Relaxed crystal structures

Na2ZnSi5 (I-42d), relaxed in r2SCAN+rVV10:
{"group": "I-42d", "cell": {"a": 5.567, "c": 19.374}, "sites": [["Na", "8d", 0.6467, 0.25, 0.125], ["Zn", "4b", 0, 0, 0.5], ["Si", "4a", 0, 0, 0], ["Si", "16e", 0.1439, 0.3314, 0.0661]]}

LiZnGaAs2 (P-4m2), relaxed in r2SCAN+rVV10:
{"group": "P-4m2", "cell": {"a": 4.051, "c": 5.839}, "sites": [["Li", "1d", 0, 0, 0.5], ["Zn", "1c", 0.5, 0.5, 0.5], ["Ga", "1a", 0, 0, 0], ["As", "2g", 0, 0.5, 0.2453]]}

MgZnAs2 (Pca21), relaxed in r2SCAN+rVV10:
{"group": "Pca2_1", "cell": {"a": 7.571, "b": 5.618, "c": 7.687}, "sites": [["Zn", "4a", 0.1017, 0.2238, 0.865], ["Mg", "4a", 0.8561, 0.2923, 0.1527], ["As", "4a", 0.0474, 0.897, 0.0861], ["As", "4a", 0.9048, 0.6066, 0.8947]]}

MgZnAs2 (P212121), relaxed in r2SCAN+rVV10:
{"group": "P2_12_12_1", "cell": {"a": 5.634, "b": 7.583, "c": 7.687}, "sites": [["Zn", "4a", 0.4657, 0.115, 0.8727], ["Mg", "4a", 0.5191, 0.8703, 0.1607], ["As", "4a", 0.1296, 0.0786, 0.1042], ["As", "4a", 0.8375, 0.9335, 0.9172]]}

MgZn3As4 (P21), relaxed in r2SCAN+rVV10:
{"group": "P2_1", "cell": {"a": 5.637, "b": 7.593, "c": 7.405, "beta": 88.16}, "sites": [["Mg", "2a", 0.2819, 0.15, 0.8646], ["Zn", "2a", 0.2179, 0.855, 0.1079], ["Zn", "2a", 0.7781, 0.8485, 0.6138], ["Zn", "2a", 0.7117, 0.1132, 0.3803], ["As", "2a", 0.883, 0.0819, 0.0717], ["As", "2a", 0.6006, 0.8988, 0.9134], ["As", "2a", 0.0994, 0.0795, 0.5532], ["As", "2a", 0.3861, 0.8743, 0.4188]]}

Li2ZnGe5 (I-42d), relaxed in r2SCAN+rVV10:
{"group": "I-42d", "cell": {"a": 5.532, "c": 20.071}, "sites": [["Li", "8d", 0.6531, 0.25, 0.125], ["Zn", "4b", 0, 0, 0.5], ["Ge", "4a", 0, 0, 0], ["Ge", "16e", 0.1595, 0.3352, 0.0676]]}

MgZnAs2 (P21/c), relaxed in r2SCAN+rVV10:
{"group": "P2_1/c", "cell": {"a": 7.731, "b": 5.632, "c": 7.555, "beta": 94.09}, "sites": [["Zn", "4e", 0.8691, 0.4664, 0.115], ["Mg", "4e", 0.3428, 0.0405, 0.8676], ["As", "4e", 0.0929, 0.1479, 0.0817], ["As", "4e", 0.5988, 0.3579, 0.9389]]}

MgZnAs2 (C2/m), relaxed in r2SCAN+rVV10:
{"group": "C2/m", "cell": {"a": 7.345, "b": 3.922, "c": 11.015, "beta": 90.19}, "sites": [["Zn", "4i", 0.6769, 0, 0.0778], ["Mg", "4i", 0.0449, 0, 0.2996], ["As", "4i", 0.3506, 0, 0.1563], ["As", "4i", 0.7528, 0, 0.4299]]}
